Computed properties of H6O2ICl (R3m)

H6O2ICl was modelled from H3OBr (R3m; itself a constructed crystal) by replacing Br by I, then replacing 50% of the I by Cl in an ordered pattern.

How was it computed?
VASP relaxed the cell in HSE06+D3, with PBE PAW potentials (H, O, Cl, I_GW), a 520 eV cutoff, Gaussian smearing of 0.02 eV, 25% exact exchange screened at 0.2 1/Å, and energies, forces and stresses corrected to twice the k-points along each axis by r2SCAN's change. A copy was also relaxed with r2SCAN+D3(BJ) (our DFT code).

Computing times, on virtual CPUs of a shared AMD EPYC server
Method | k-points | One run
HSE06+D3 (VASP) | 3×3×3 | not given
r2SCAN+D3(BJ) (our DFT code) | 6×6×6 | 37 s on 1 CPU
TM (VASP) | 6×6×6 | not given
r2SCAN+rVV10 (VASP) | 6×6×6 | not given
sX-LDA (VASP) | 3×3×3 | not given
RPA@r2SCAN (VASP) | n/a | not given
HSE06+BSE (VASP) | 8×8×8 | not given
One run is the wall time to compute the 10-atom cell from scratch, at fixed geometry with those k-points, plus any analysis of its bands, orbitals and charges, which differs between methods. Semilocal runs correct the energies, forces and stresses of HSE06+D3 (VASP) and sX-LDA (VASP) for a coarse k-mesh, and a single run's time leaves them out. The time of a method with +BSE in its name includes its semilocal bands and screening, but not the run whose gap it borrows. The RPA's time for a cell covers about twenty starts of its program, on the primitive cell and several k-meshes, which count as one run.

Spin-orbit coupling is left out of the properties listed below, though the crystal holds I. The formation energy's elemental references include the I2 molecule. HSE06+D3 (VASP): In tests on layered crystals, this functional mostly had a layer's own lattice within 1%, but put the layers 2 to 3% too far apart. The HSE06+D3 k-mesh is coarse, which can put its gap about 0.05 eV off.

Where are the atoms?
data_H6O2ICl
_symmetry_space_group_name_H-M 'R3m'
_symmetry_Int_Tables_number 160
_cell_length_a 4.957
_cell_length_b 4.957
_cell_length_c 20.385
_cell_angle_alpha 90
_cell_angle_beta 90
_cell_angle_gamma 120
loop_
_atom_site_label
_atom_site_fract_x
_atom_site_fract_y
_atom_site_fract_z
H1 0.2202 0.4404 0.1983
H2 0.2183 0.1091 0.0014
O1 0 0 0.9825
O2 0 0 0.5183
Cl1 0 0 0.2244
I1 0 0 0.7267

What is known of its stability?
At 0 K, HSE06+D3 finds no imaginary vibration at the zone centre. Its HSE06+D3 energy of mixing from H3OI and H3OCl in the R3m structure is +8 meV/atom. The RPA's numerical error is about 5 meV per atom in a crystal with a clear gap and 15 in one without, or at times three times that, so it doesn't resolve smaller differences. In RPA@r2SCAN (VASP), at the HSE06+D3 geometry, this crystal's formation energy from the elements is −0.762 eV/atom, and its energy of mixing from H3OI and H3OCl in the R3m structure is 14.4 meV/atom.

What does the calculation predict?
Method | Band gap (eV) | Formation energy (eV/atom) | Volume per atom (Å³) | Harmonic-mean electron mass (m_e)
HSE06+D3 | 5.66 | n/a | 14.46 | n/a
r2SCAN+D3(BJ) | 5.13 | −0.858 | 13.75 | 0.376

In HSE06+D3 the gap is direct in this ordered cell; the valence edge is mainly I p. Local-orbital LDA in the program CP2K disagrees on the harmonic-mean electron mass, giving 1.211 m_e. Local-orbital vdW-DF-C09 in the program SIESTA disagrees on the volume per atom, giving 12.50 Å³. Excitons were added by the Bethe-Salpeter equation (HSE06+BSE, in VASP), on PBEsol bands moved rigidly to the gap of HSE06+D3. A supercell's folded zone can make an indirect gap and its exciton count as direct. In tests, such excitons' binding energies lay up to 35% above those of published calculations. The ions are held still. In a polar crystal their screening weakens the real binding, at times severalfold if it is well under 1 eV. The equation's k-mesh and limited bands can put its refractive index 5% off, or 10% near the absorption edge. HSE06's gap is often 1 to 3 eV too narrow in a wide-gap crystal, and about 1 eV in a thin film, which puts the excitons too low by as much, and an index up to 15% too high. In HSE06+BSE, the lowest direct exciton's binding energy is 0.74 eV, the lowest bright exciton's energy is 4.92 eV and the mean refractive index at 589 nm is 1.79. The binding energy counts from the smallest direct gap, and that exciton is bright. The cohesive energies that follow leave out zero-point motion and spin-orbit coupling. Auxiliary-field quantum Monte Carlo (AFQMC, in our DFT code with VASP) gives a cohesive energy of 3.05 ± 0.05 eV/atom at the HSE06+D3 geometry, while PBEsol gives 3.23, r2SCAN gives 3.01, Hartree-Fock gives 1.96 and the RPA on Hartree-Fock's orbitals gives 2.78.